Relaxed structures from a DFT study of the etch step *Sr + *OH + HBr(g) → *Sr-Br + H2O(g) (HBr turning OH into H2O, with its Br going to Sr; once the site has reacted with 1 HBr) on bare tetragonal SrTiO3(001), SrO-ended

They can include metastable forms and reference structures, such as a clean host or a free molecule. Learned potentials proposed many of the starting structures, and made any amorphous part.

A slab (BrHO56Sr24Ti16), relaxed in r2SCAN+rVV10 with the first 40 atoms held:
98
Lattice="11.0046 0 0 0 11.0046 0 0 0 25" pbc="T T F"
O 5.495 0.001 6
O 10.998 0.001 6
O 2.754 2.752 6
O 8.257 2.752 6
O 5.495 5.503 6
O 10.998 5.503 6
O 2.754 8.255 6
O 8.257 8.255 6
Sr 2.751 0.003 6.193
Sr 8.253 0.003 6.193
Sr 5.499 2.754 6.193
Sr 11.001 2.754 6.193
Sr 2.751 5.505 6.193
Sr 8.253 5.505 6.193
Sr 5.499 8.256 6.193
Sr 11.001 8.256 6.193
Ti 5.501 0.002 7.918
Ti 11.003 0.002 7.918
Ti 2.749 2.753 7.918
Ti 8.252 2.753 7.918
Ti 5.501 5.505 7.918
Ti 11.003 5.505 7.918
Ti 2.749 8.256 7.918
Ti 8.252 8.256 7.918
O 4.061 1.313 7.957
O 9.564 1.313 7.957
O 1.31 1.441 7.95
O 6.812 1.441 7.95
O 4.188 4.064 7.957
O 9.69 4.064 7.957
O 1.437 4.192 7.951
O 6.939 4.192 7.951
O 4.061 6.816 7.957
O 9.564 6.816 7.957
O 1.31 6.943 7.95
O 6.812 6.943 7.95
O 4.188 9.567 7.957
O 9.69 9.567 7.957
O 1.437 9.694 7.951
O 6.939 9.694 7.951
Sr 2.803 0.007 9.929
O 2.712 2.728 9.919
O 8.254 2.746 9.905
Sr -0.001 2.81 9.925
Sr 5.494 2.758 9.92
O 0.008 5.502 9.911
Sr 2.749 5.506 9.928
O 5.525 5.482 9.889
Sr 8.244 5.506 9.92
Sr 0.001 8.202 9.935
O 2.686 8.309 9.923
Sr 5.504 8.259 9.922
O 8.266 8.285 9.918
O 5.505 10.997 9.91
Sr 8.197 11 9.929
O 0.053 10.959 9.973
Ti 10.999 0.003 11.816
O 4.061 4.189 11.849
O 4.201 6.935 11.763
O 6.938 1.313 11.868
O 4.191 1.445 11.86
O 9.702 1.434 11.862
Ti 2.745 2.744 11.943
Ti 8.24 2.756 11.906
O 1.309 4.066 11.891
O 6.815 4.067 11.853
O 9.567 4.189 11.864
Ti 5.486 5.512 11.881
Ti 11.001 5.508 11.926
O 1.423 6.825 11.885
O 6.941 6.819 11.854
O 9.686 6.938 11.866
Ti 8.255 8.254 11.938
O 6.812 9.571 11.892
O 4.049 9.708 11.885
O 9.579 9.71 11.948
Ti 5.489 11.003 11.929
O 1.426 1.29 11.977
Ti 2.749 8.251 11.957
O 1.284 9.595 12.141
Sr 5.497 2.776 13.64
Sr 8.222 5.495 13.638
Sr 8.192 0.027 13.675
Sr 10.958 2.805 13.671
Sr 2.777 5.5 13.669
Sr 5.499 8.208 13.661
O 5.49 0.029 13.83
O 2.806 2.779 13.832
O 8.228 2.778 13.808
O 5.489 5.514 13.797
O 10.976 5.509 13.832
O 2.942 8.072 13.781
O 8.24 8.207 13.831
Sr 10.981 8.154 13.778
Sr 2.83 10.999 13.768
O 10.703 0.293 14.027
H 0.112 10.881 14.806
Br 1.3 9.694 16.245

A slab (Br2H2O56Sr24Ti16), relaxed in r2SCAN+rVV10 with the first 40 atoms held:
100
Lattice="11.0046 0 0 0 11.0046 0 0 0 25" pbc="T T F"
O 5.495 0.001 6
O 10.998 0.001 6
O 2.754 2.752 6
O 8.257 2.752 6
O 5.495 5.503 6
O 10.998 5.503 6
O 2.754 8.255 6
O 8.257 8.255 6
Sr 2.751 0.003 6.193
Sr 8.253 0.003 6.193
Sr 5.499 2.754 6.193
Sr 11.001 2.754 6.193
Sr 2.751 5.505 6.193
Sr 8.253 5.505 6.193
Sr 5.499 8.256 6.193
Sr 11.001 8.256 6.193
Ti 5.501 0.002 7.918
Ti 11.003 0.002 7.918
Ti 2.749 2.753 7.918
Ti 8.252 2.753 7.918
Ti 5.501 5.505 7.918
Ti 11.003 5.505 7.918
Ti 2.749 8.256 7.918
Ti 8.252 8.256 7.918
O 4.061 1.313 7.957
O 9.564 1.313 7.957
O 1.31 1.441 7.95
O 6.812 1.441 7.95
O 4.188 4.064 7.957
O 9.69 4.064 7.957
O 1.437 4.192 7.951
O 6.939 4.192 7.951
O 4.061 6.816 7.957
O 9.564 6.816 7.957
O 1.31 6.943 7.95
O 6.812 6.943 7.95
O 4.188 9.567 7.957
O 9.69 9.567 7.957
O 1.437 9.694 7.951
O 6.939 9.694 7.951
Sr 2.809 0.008 9.926
O 2.722 2.736 9.915
O 8.255 2.738 9.908
Sr 5.495 2.756 9.92
Sr 11.003 2.805 9.924
O 0.015 5.5 9.908
Sr 2.754 5.506 9.927
O 5.51 5.488 9.894
Sr 8.242 5.506 9.922
Sr 0.002 8.204 9.929
O 2.692 8.3 9.925
Sr 5.505 8.259 9.926
O 8.266 8.293 9.917
O 5.51 10.999 9.913
Sr 8.194 10.999 9.935
O 0.029 10.958 9.967
Ti 10.999 0.001 11.806
O 6.951 6.801 11.844
O 4.208 6.955 11.801
O 9.703 6.95 11.847
O 1.448 1.274 11.936
O 6.954 1.296 11.887
O 4.206 1.461 11.863
O 9.724 1.45 11.883
Ti 2.746 2.745 11.936
Ti 8.242 2.75 11.915
O 1.294 4.05 11.886
O 6.796 4.05 11.854
O 4.043 4.206 11.86
O 9.552 4.204 11.857
Ti 5.493 5.509 11.889
Ti 10.997 5.501 11.913
O 1.442 6.81 11.891
Ti 8.251 8.255 11.942
O 6.794 9.551 11.907
O 4.031 9.725 11.877
Ti 5.496 11.003 11.941
Ti 2.753 8.252 11.954
O 9.564 9.727 11.978
O 1.267 9.578 12.101
Sr 8.222 5.493 13.65
Sr 8.216 0.037 13.743
Sr 5.494 2.772 13.654
Sr 10.968 2.819 13.681
Sr 2.773 5.507 13.667
Sr 10.968 8.122 13.741
Sr 5.504 8.214 13.679
Sr 2.802 11 13.727
O 5.462 0.024 13.833
O 2.785 2.766 13.83
O 8.235 2.793 13.807
O 5.492 5.514 13.804
O 10.977 5.509 13.824
O 2.901 8.139 13.808
O 8.243 8.16 13.818
O 10.831 0.302 14.017
H 0.115 10.849 14.822
Br 0.986 9.502 16.428
H 10.186 10.169 16.752
Br 8.735 10.698 16.917

A slab (Br2H2O56Sr24Ti16), relaxed in r2SCAN+rVV10 with the first 40 atoms held:
100
Lattice="11.0046 0 0 0 11.0046 0 0 0 25" pbc="T T F"
O 5.495 0.001 6
O 10.998 0.001 6
O 2.754 2.752 6
O 8.257 2.752 6
O 5.495 5.503 6
O 10.998 5.503 6
O 2.754 8.255 6
O 8.257 8.255 6
Sr 2.751 0.003 6.193
Sr 8.253 0.003 6.193
Sr 5.499 2.754 6.193
Sr 11.001 2.754 6.193
Sr 2.751 5.505 6.193
Sr 8.253 5.505 6.193
Sr 5.499 8.256 6.193
Sr 11.001 8.256 6.193
Ti 5.501 0.002 7.918
Ti 11.003 0.002 7.918
Ti 2.749 2.753 7.918
Ti 8.252 2.753 7.918
Ti 5.501 5.505 7.918
Ti 11.003 5.505 7.918
Ti 2.749 8.256 7.918
Ti 8.252 8.256 7.918
O 4.061 1.313 7.957
O 9.564 1.313 7.957
O 1.31 1.441 7.95
O 6.812 1.441 7.95
O 4.188 4.064 7.957
O 9.69 4.064 7.957
O 1.437 4.192 7.951
O 6.939 4.192 7.951
O 4.061 6.816 7.957
O 9.564 6.816 7.957
O 1.31 6.943 7.95
O 6.812 6.943 7.95
O 4.188 9.567 7.957
O 9.69 9.567 7.957
O 1.437 9.694 7.951
O 6.939 9.694 7.951
Sr 2.803 0.006 9.931
Sr 8.196 0.001 9.931
O 2.708 2.731 9.915
O 8.254 2.747 9.903
Sr 0 2.81 9.924
Sr 5.494 2.76 9.92
O 0.012 5.497 9.907
Sr 2.749 5.507 9.927
O 5.526 5.484 9.888
Sr 8.243 5.504 9.921
Sr 0.005 8.204 9.933
O 2.688 8.311 9.924
Sr 5.5 8.261 9.927
O 8.261 8.293 9.925
O 5.512 10.986 9.912
O 0.049 10.955 9.974
Ti 10.995 0.004 11.817
O 4.183 1.442 11.841
O 4.066 4.183 11.846
O 4.194 6.929 11.765
O 9.686 6.932 11.844
Ti 5.485 0.002 11.935
O 6.932 1.319 11.863
O 9.696 1.43 11.857
Ti 2.744 2.745 11.936
Ti 8.239 2.758 11.904
O 1.315 4.071 11.889
O 6.821 4.073 11.852
O 9.572 4.183 11.864
Ti 5.487 5.516 11.882
Ti 11 5.512 11.921
O 1.419 6.83 11.88
O 6.936 6.826 11.855
Ti 8.257 8.256 11.93
O 6.819 9.573 11.931
O 4.054 9.701 11.892
O 1.419 1.296 11.97
Ti 2.747 8.253 11.96
O 9.58 9.706 11.959
O 1.287 9.6 12.141
Sr 5.491 2.777 13.637
Sr 8.224 5.497 13.638
Sr 8.187 0.052 13.69
Sr 10.959 2.81 13.665
Sr 2.777 5.496 13.66
Sr 5.488 8.206 13.678
Sr 2.823 0.006 13.769
O 5.465 0.067 13.826
O 2.807 2.772 13.827
O 8.228 2.771 13.808
O 5.486 5.514 13.796
O 10.976 5.513 13.828
O 2.932 8.067 13.786
O 8.287 8.152 13.834
Sr 10.987 8.151 13.779
O 10.704 0.303 14.023
H 0.102 10.889 14.807
Br 1.282 9.718 16.26
Br 7.515 8.955 16.356
H 6.988 9.473 17.59

A slab (Br2H2O56Sr24Ti16), relaxed in r2SCAN+rVV10 with the first 40 atoms held:
100
Lattice="11.0046 0 0 0 11.0046 0 0 0 25" pbc="T T F"
O 5.495 0.001 6
O 10.998 0.001 6
O 2.754 2.752 6
O 8.257 2.752 6
O 5.495 5.503 6
O 10.998 5.503 6
O 2.754 8.255 6
O 8.257 8.255 6
Sr 2.751 0.003 6.193
Sr 8.253 0.003 6.193
Sr 5.499 2.754 6.193
Sr 11.001 2.754 6.193
Sr 2.751 5.505 6.193
Sr 8.253 5.505 6.193
Sr 5.499 8.256 6.193
Sr 11.001 8.256 6.193
Ti 5.501 0.002 7.918
Ti 11.003 0.002 7.918
Ti 2.749 2.753 7.918
Ti 8.252 2.753 7.918
Ti 5.501 5.505 7.918
Ti 11.003 5.505 7.918
Ti 2.749 8.256 7.918
Ti 8.252 8.256 7.918
O 4.061 1.313 7.957
O 9.564 1.313 7.957
O 1.31 1.441 7.95
O 6.812 1.441 7.95
O 4.188 4.064 7.957
O 9.69 4.064 7.957
O 1.437 4.192 7.951
O 6.939 4.192 7.951
O 4.061 6.816 7.957
O 9.564 6.816 7.957
O 1.31 6.943 7.95
O 6.812 6.943 7.95
O 4.188 9.567 7.957
O 9.69 9.567 7.957
O 1.437 9.694 7.951
O 6.939 9.694 7.951
Sr 2.806 0.005 9.931
O 2.716 2.73 9.918
O 8.253 2.744 9.904
Sr 0.001 2.808 9.925
Sr 5.494 2.757 9.92
O 0.012 5.501 9.909
Sr 2.75 5.506 9.927
O 5.518 5.483 9.888
Sr 8.244 5.507 9.92
Sr 0.001 8.203 9.933
O 2.687 8.31 9.925
Sr 5.504 8.258 9.924
O 8.266 8.289 9.916
O 5.506 10.997 9.914
Sr 8.196 11 9.932
O 0.048 10.955 9.972
Ti 11 0.002 11.815
O 6.82 4.074 11.848
O 6.932 6.824 11.844
O 4.192 6.93 11.771
O 6.929 1.321 11.874
O 4.185 1.438 11.865
O 9.695 1.429 11.861
Ti 2.745 2.742 11.941
Ti 8.242 2.754 11.905
O 1.314 4.071 11.889
O 4.066 4.183 11.85
O 9.574 4.183 11.859
Ti 5.49 5.511 11.879
Ti 11.001 5.507 11.92
O 1.419 6.831 11.886
O 9.682 6.931 11.856
Ti 8.257 8.254 11.939
O 6.819 9.577 11.9
O 4.055 9.702 11.888
Ti 5.492 11.002 11.936
O 1.423 1.296 11.962
Ti 2.75 8.251 11.958
O 9.586 9.702 11.961
O 1.289 9.6 12.137
Sr 5.499 2.776 13.636
Sr 8.222 5.496 13.635
Sr 8.203 0.035 13.691
Sr 10.96 2.813 13.669
Sr 2.78 5.5 13.661
Sr 5.504 8.207 13.658
O 5.483 0.028 13.84
O 2.8 2.776 13.832
O 8.23 2.787 13.806
O 5.491 5.514 13.797
O 10.975 5.511 13.828
O 2.932 8.085 13.79
Sr 10.981 8.144 13.771
O 8.238 8.177 13.824
Sr 2.817 10.997 13.762
O 10.736 0.307 14.009
H 0.11 10.881 14.796
Br 1.204 9.688 16.286
Br 8.754 10.595 16.97
H 7.382 10.864 17.258

A slab (Br2H2O56Sr24Ti16), relaxed in r2SCAN+rVV10 with the first 40 atoms held:
100
Lattice="11.0046 0 0 0 11.0046 0 0 0 25" pbc="T T F"
O 5.495 0.001 6
O 10.998 0.001 6
O 2.754 2.752 6
O 8.257 2.752 6
O 5.495 5.503 6
O 10.998 5.503 6
O 2.754 8.255 6
O 8.257 8.255 6
Sr 2.751 0.003 6.193
Sr 8.253 0.003 6.193
Sr 5.499 2.754 6.193
Sr 11.001 2.754 6.193
Sr 2.751 5.505 6.193
Sr 8.253 5.505 6.193
Sr 5.499 8.256 6.193
Sr 11.001 8.256 6.193
Ti 5.501 0.002 7.918
Ti 11.003 0.002 7.918
Ti 2.749 2.753 7.918
Ti 8.252 2.753 7.918
Ti 5.501 5.505 7.918
Ti 11.003 5.505 7.918
Ti 2.749 8.256 7.918
Ti 8.252 8.256 7.918
O 4.061 1.313 7.957
O 9.564 1.313 7.957
O 1.31 1.441 7.95
O 6.812 1.441 7.95
O 4.188 4.064 7.957
O 9.69 4.064 7.957
O 1.437 4.192 7.951
O 6.939 4.192 7.951
O 4.061 6.816 7.957
O 9.564 6.816 7.957
O 1.31 6.943 7.95
O 6.812 6.943 7.95
O 4.188 9.567 7.957
O 9.69 9.567 7.957
O 1.437 9.694 7.951
O 6.939 9.694 7.951
Sr 2.812 0.03 9.916
O 5.54 0.054 9.891
O 2.679 2.709 9.93
O 8.265 2.696 9.915
Sr 0 2.781 9.939
Sr 2.802 5.505 9.944
O 5.513 5.502 9.89
Sr 8.189 5.513 9.935
O 0.08 5.561 9.939
O 2.626 8.22 9.917
Sr 5.508 8.237 9.941
Sr 10.996 8.23 9.926
O 8.31 8.278 9.918
Sr 5.494 2.749 9.956
O 0.026 10.994 9.957
Sr 8.165 11.002 9.963
O 4.02 9.71 11.681
O 4.042 4.203 11.814
O 9.582 4.235 11.764
Ti 10.996 5.498 11.789
O 6.946 6.807 11.844
O 4.186 6.936 11.831
O 6.804 9.544 11.822
Ti 10.994 10.999 11.756
O 4.187 1.438 11.901
O 1.279 4.072 11.945
O 6.808 4.053 11.851
Ti 5.506 5.473 11.909
O 9.726 6.96 11.908
Ti 5.477 10.972 11.908
O 6.947 1.298 12.005
O 9.752 1.437 11.972
Ti 8.249 2.735 11.956
Ti 2.776 2.756 12.004
Ti 2.764 8.25 11.955
Ti 8.252 8.284 11.977
O 9.577 9.751 12.043
O 1.408 1.264 12.079
O 1.422 6.787 12.097
O 1.242 9.578 12.068
Sr 10.965 2.834 13.704
Sr 8.175 5.491 13.664
Sr 5.511 8.203 13.684
O 5.371 10.761 13.741
Sr 2.882 10.938 13.723
O 2.835 2.839 13.847
O 8.392 2.952 13.762
Sr 2.898 5.508 13.778
O 5.489 5.497 13.806
Sr 10.992 8.141 13.782
O 8.177 8.201 13.837
O 2.983 8.371 13.773
Sr 5.556 2.694 13.875
Sr 7.943 0.06 13.995
O 10.681 5.345 13.975
H 0.159 5.607 14.787
Br 10.977 0.014 15.104
O 6.696 1.415 15.571
H 7.21 1.892 16.229
Br 1.381 6.617 16.253

A slab (Br2O55Sr24Ti16), relaxed in r2SCAN+rVV10 with the first 40 atoms held:
97
Lattice="11.0046 0 0 0 11.0046 0 0 0 25" pbc="T T F"
O 5.495 0.001 6
O 10.998 0.001 6
O 2.754 2.752 6
O 8.257 2.752 6
O 5.495 5.503 6
O 10.998 5.503 6
O 2.754 8.255 6
O 8.257 8.255 6
Sr 2.751 0.003 6.193
Sr 8.253 0.003 6.193
Sr 5.499 2.754 6.193
Sr 11.001 2.754 6.193
Sr 2.751 5.505 6.193
Sr 8.253 5.505 6.193
Sr 5.499 8.256 6.193
Sr 11.001 8.256 6.193
Ti 5.501 0.002 7.918
Ti 11.003 0.002 7.918
Ti 2.749 2.753 7.918
Ti 8.252 2.753 7.918
Ti 5.501 5.505 7.918
Ti 11.003 5.505 7.918
Ti 2.749 8.256 7.918
Ti 8.252 8.256 7.918
O 4.061 1.313 7.957
O 9.564 1.313 7.957
O 1.31 1.441 7.95
O 6.812 1.441 7.95
O 4.188 4.064 7.957
O 9.69 4.064 7.957
O 1.437 4.192 7.951
O 6.939 4.192 7.951
O 4.061 6.816 7.957
O 9.564 6.816 7.957
O 1.31 6.943 7.95
O 6.812 6.943 7.95
O 4.188 9.567 7.957
O 9.69 9.567 7.957
O 1.437 9.694 7.951
O 6.939 9.694 7.951
Sr 2.824 0.007 9.936
O 5.485 0.031 9.91
Sr 8.173 0 9.929
O 2.726 2.676 9.928
O 8.295 2.699 9.929
Sr 10.988 2.827 9.919
Sr 2.757 5.517 9.936
O 5.503 5.507 9.893
Sr 8.244 5.501 9.93
O 10.99 5.523 9.899
Sr 0.011 8.18 9.923
Sr 5.489 8.243 9.928
O 2.701 8.287 9.919
O 8.32 8.284 9.912
O 0.002 0.02 9.962
Sr 5.493 2.758 9.952
Ti 0.011 0.009 11.755
O 1.268 4.05 11.796
O 6.805 4.052 11.841
O 4.042 4.213 11.833
O 6.957 6.803 11.835
O 4.201 6.963 11.846
O 6.822 9.541 11.784
Ti 5.508 0 11.93
O 6.969 1.283 11.9
O 9.554 4.198 11.871
Ti 0.009 5.5 11.9
Ti 5.494 5.499 11.896
O 1.444 6.808 11.883
O 9.704 6.954 11.873
Ti 8.247 8.259 11.926
O 4.024 9.725 11.857
O 4.216 1.463 12.012
Ti 2.748 2.757 11.966
Ti 8.239 2.755 11.97
Ti 2.754 8.289 11.966
O 1.239 9.562 12.028
O 1.437 1.241 12.078
O 9.751 1.42 12.072
O 9.587 9.745 12.057
Sr 0.022 2.901 13.716
Sr 2.783 5.524 13.675
Sr 8.226 5.51 13.651
Sr 10.994 8.121 13.693
Sr 5.526 8.216 13.67
Sr 8.117 10.986 13.738
Sr 5.492 2.836 13.835
O 8.193 2.841 13.838
O 2.656 2.966 13.786
O 0.002 5.5 13.822
O 5.51 5.504 13.8
O 2.815 8.203 13.835
O 8.185 8.199 13.819
O 5.599 10.789 13.767
Sr 2.997 0.065 13.905
Br 11.001 10.989 15.108
Br 4.378 1.475 16.335

A slab (Br2O55Sr24Ti16), relaxed in r2SCAN+rVV10 with the first 40 atoms held:
97
Lattice="11.0046 0 0 0 11.0046 0 0 0 25" pbc="T T F"
O 5.495 0.001 6
O 10.998 0.001 6
O 2.754 2.752 6
O 8.256 2.752 6
O 5.495 5.503 6
O 10.998 5.503 6
O 2.754 8.255 6
O 8.256 8.255 6
Sr 2.751 0.002 6.193
Sr 8.253 0.002 6.193
Sr 5.499 2.754 6.193
Sr 11.001 2.754 6.193
Sr 2.751 5.505 6.193
Sr 8.253 5.505 6.193
Sr 5.499 8.256 6.193
Sr 11.001 8.256 6.193
Ti 5.501 0.002 7.918
Ti 11.003 0.002 7.918
Ti 2.749 2.753 7.918
Ti 8.252 2.753 7.918
Ti 5.501 5.505 7.918
Ti 11.003 5.505 7.918
Ti 2.749 8.256 7.918
Ti 8.252 8.256 7.918
O 4.061 1.313 7.957
O 9.564 1.313 7.957
O 1.31 1.441 7.95
O 6.812 1.441 7.95
O 4.188 4.064 7.958
O 9.69 4.064 7.958
O 1.437 4.192 7.951
O 6.939 4.192 7.951
O 4.061 6.816 7.957
O 9.564 6.816 7.957
O 1.31 6.943 7.95
O 6.812 6.943 7.95
O 4.188 9.567 7.958
O 9.69 9.567 7.958
O 1.437 9.694 7.951
O 6.939 9.694 7.951
Sr 2.824 0.016 9.919
O 5.523 0.02 9.9
O 2.693 2.704 9.929
O 8.276 2.678 9.912
Sr 5.497 2.759 9.929
Sr 11.001 2.83 9.928
O 0.031 5.525 9.908
O 5.507 5.506 9.893
Sr 8.238 5.514 9.927
Sr 0.004 8.181 9.937
Sr 5.514 8.246 9.935
O 2.669 8.274 9.928
O 8.281 8.298 9.919
Sr 8.176 10.993 9.925
O 0.022 0.002 9.962
Sr 2.756 5.51 9.952
O 6.797 4.046 11.835
O 4.047 4.2 11.837
O 9.535 4.184 11.778
O 4.212 6.964 11.831
O 4.045 9.737 11.792
Ti 0.007 10.992 11.755
O 6.951 1.298 11.879
O 4.194 1.45 11.876
Ti 8.256 2.755 11.926
O 1.277 4.033 11.895
Ti 5.496 5.507 11.897
Ti 11.002 5.494 11.928
O 6.962 6.801 11.852
O 9.723 6.98 11.859
O 6.803 9.558 11.882
Ti 5.497 10.993 11.901
Ti 2.752 2.764 11.97
O 1.461 6.787 12.014
Ti 8.285 8.246 11.967
Ti 2.756 8.252 11.965
O 9.558 9.766 12.023
O 1.416 1.253 12.077
O 9.742 1.418 12.057
O 1.238 9.567 12.079
Sr 8.118 0.004 13.693
Sr 5.507 2.778 13.652
Sr 10.987 2.884 13.737
Sr 8.219 5.473 13.67
Sr 5.519 8.217 13.678
Sr 2.897 10.976 13.714
O 2.835 2.821 13.838
O 8.198 2.824 13.818
O 10.789 5.4 13.766
Sr 2.826 5.51 13.838
O 5.496 5.492 13.801
O 8.205 8.195 13.836
O 2.966 8.349 13.786
O 5.496 10.996 13.822
Sr 0.057 8.01 13.9
Br 10.985 0.004 15.108
Br 1.472 6.636 16.333

A slab (Br2O55Sr24Ti16), relaxed in r2SCAN+rVV10 with the first 40 atoms held:
97
Lattice="11.0046 0 0 0 11.0046 0 0 0 25" pbc="T T F"
O 5.5 0 6
O 11 0 6
O 2.75 2.75 6
O 8.26 2.75 6
O 5.5 5.5 6
O 11 5.5 6
O 2.75 8.25 6
O 8.26 8.25 6
Sr 2.75 0 6.19
Sr 8.25 0 6.19
Sr 5.5 2.75 6.19
Sr 11 2.75 6.19
Sr 2.75 5.5 6.19
Sr 8.25 5.5 6.19
Sr 5.5 8.26 6.19
Sr 11 8.26 6.19
Ti 5.5 0 7.92
Ti 11 0 7.92
Ti 2.75 2.75 7.92
Ti 8.25 2.75 7.92
Ti 5.5 5.5 7.92
Ti 11 5.5 7.92
Ti 2.75 8.26 7.92
Ti 8.25 8.26 7.92
O 4.06 1.31 7.96
O 9.56 1.31 7.96
O 1.31 1.44 7.95
O 6.81 1.44 7.95
O 4.19 4.06 7.96
O 9.69 4.06 7.96
O 1.44 4.19 7.95
O 6.94 4.19 7.95
O 4.06 6.82 7.96
O 9.56 6.82 7.96
O 1.31 6.94 7.95
O 6.81 6.94 7.95
O 4.19 9.57 7.96
O 9.69 9.57 7.96
O 1.44 9.69 7.95
O 6.94 9.69 7.95
Sr 2.828 0.002 9.929
O 2.671 2.72 9.914
O 8.289 2.718 9.92
Sr 5.511 2.762 9.93
Sr 10.992 2.826 9.925
O 0.02 5.482 9.9
Sr 2.756 5.507 9.927
O 5.506 5.499 9.894
Sr 8.24 5.491 9.934
Sr 0.014 8.175 9.918
O 2.696 8.309 9.931
O 8.264 8.333 9.929
O 5.527 10.975 9.909
Sr 8.177 10.998 9.94
Sr 5.507 8.243 9.952
O 0.007 10.985 9.963
O 4.176 1.462 11.78
O 4.047 4.2 11.83
O 6.956 6.795 11.836
O 4.191 6.95 11.837
O 9.731 6.955 11.791
Ti 10.992 10.995 11.755
Ti 5.491 -0.001 11.932
O 6.974 1.282 11.864
Ti 2.753 2.745 11.929
O 6.801 4.045 11.852
O 1.298 4.055 11.88
O 9.559 4.196 11.877
Ti 5.506 5.504 11.898
Ti 10.992 5.504 11.902
O 1.442 6.812 11.879
O 4.034 9.72 11.895
O 9.759 1.443 12.023
Ti 8.246 2.716 11.965
Ti 2.762 8.248 11.971
Ti 8.251 8.246 11.965
O 6.785 9.544 12.017
O 1.41 1.264 12.065
O 1.252 9.589 12.08
O 9.565 9.764 12.074
Sr 2.882 0.01 13.74
Sr 5.476 2.784 13.669
Sr 11.003 2.883 13.692
Sr 2.779 5.491 13.653
Sr 8.222 5.479 13.677
Sr 10.974 8.106 13.712
O 5.397 0.216 13.767
O 2.824 2.81 13.819
O 8.194 2.804 13.835
O 5.483 5.504 13.801
O 10.987 5.505 13.822
O 8.347 8.039 13.786
O 2.816 8.17 13.839
Sr 5.513 8.172 13.838
Sr 8.007 10.942 13.899
Br 11.001 0.017 15.112
Br 6.617 9.534 16.33

A slab (Br2O55Sr24Ti16), relaxed in r2SCAN+rVV10 with the first 40 atoms held:
97
Lattice="11.0046 0 0 0 11.0046 0 0 0 25" pbc="T T F"
O 5.495 0.001 6
O 10.998 0.001 6
O 2.754 2.752 6
O 8.257 2.752 6
O 5.495 5.503 6
O 10.998 5.503 6
O 2.754 8.255 6
O 8.257 8.255 6
Sr 2.751 0.003 6.193
Sr 8.253 0.003 6.193
Sr 5.499 2.754 6.193
Sr 11.001 2.754 6.193
Sr 2.751 5.505 6.193
Sr 8.253 5.505 6.193
Sr 5.499 8.256 6.193
Sr 11.001 8.256 6.193
Ti 5.501 0.002 7.918
Ti 11.003 0.002 7.918
Ti 2.749 2.753 7.918
Ti 8.252 2.753 7.918
Ti 5.501 5.505 7.918
Ti 11.003 5.505 7.918
Ti 2.749 8.256 7.918
Ti 8.252 8.256 7.918
O 4.061 1.313 7.957
O 9.564 1.313 7.957
O 1.31 1.441 7.95
O 6.812 1.441 7.95
O 4.188 4.064 7.957
O 9.69 4.064 7.957
O 1.437 4.192 7.951
O 6.939 4.192 7.951
O 4.061 6.816 7.957
O 9.564 6.816 7.957
O 1.31 6.943 7.95
O 6.812 6.943 7.95
O 4.188 9.567 7.957
O 9.69 9.567 7.957
O 1.437 9.694 7.951
O 6.939 9.694 7.951
Sr 2.824 0.015 9.924
O 2.712 2.71 9.92
O 8.324 2.734 9.928
Sr 5.485 2.761 9.936
Sr 10.996 2.827 9.937
Sr 2.76 5.493 9.927
O 5.503 5.502 9.894
O 10.98 5.483 9.909
Sr 0 8.178 9.928
Sr 5.502 8.249 9.929
O 2.716 8.327 9.913
O 8.299 8.303 9.928
O 5.486 10.988 9.899
Sr 8.178 10.99 9.918
O 10.99 0 9.962
Sr 8.244 5.497 9.952
Ti 10.994 0.015 11.755
O 6.962 1.264 11.796
O 6.784 4.038 11.839
O 4.034 4.211 11.847
O 1.472 6.817 11.787
O 6.959 6.802 11.842
O 4.209 6.966 11.831
Ti 5.501 0.014 11.901
O 4.205 1.454 11.877
O 1.271 4.02 11.869
Ti 5.499 5.498 11.896
Ti 11.001 5.513 11.93
O 9.729 6.98 11.889
Ti 2.741 8.252 11.928
O 6.801 9.552 11.879
O 4.045 9.714 11.874
O 1.452 1.233 12.025
Ti 2.711 2.757 11.969
Ti 8.242 2.753 11.962
O 9.534 4.226 12.009
Ti 8.245 8.242 11.968
O 9.772 1.448 12.071
O 1.253 9.582 12.062
O 9.579 9.761 12.069
Sr 8.102 0.029 13.715
Sr 5.48 2.786 13.678
Sr 2.782 5.529 13.671
Sr 0.005 8.121 13.739
Sr 5.49 8.227 13.653
Sr 2.884 11.001 13.696
O 5.503 0.012 13.822
O 8.049 2.655 13.785
O 2.809 2.81 13.836
O 5.498 5.517 13.8
Sr 8.163 5.499 13.835
O 0.205 5.605 13.769
O 2.812 8.186 13.819
O 8.175 8.189 13.837
Sr 10.918 3.004 13.908
Br 0.016 11.003 15.104
Br 9.51 4.384 16.339
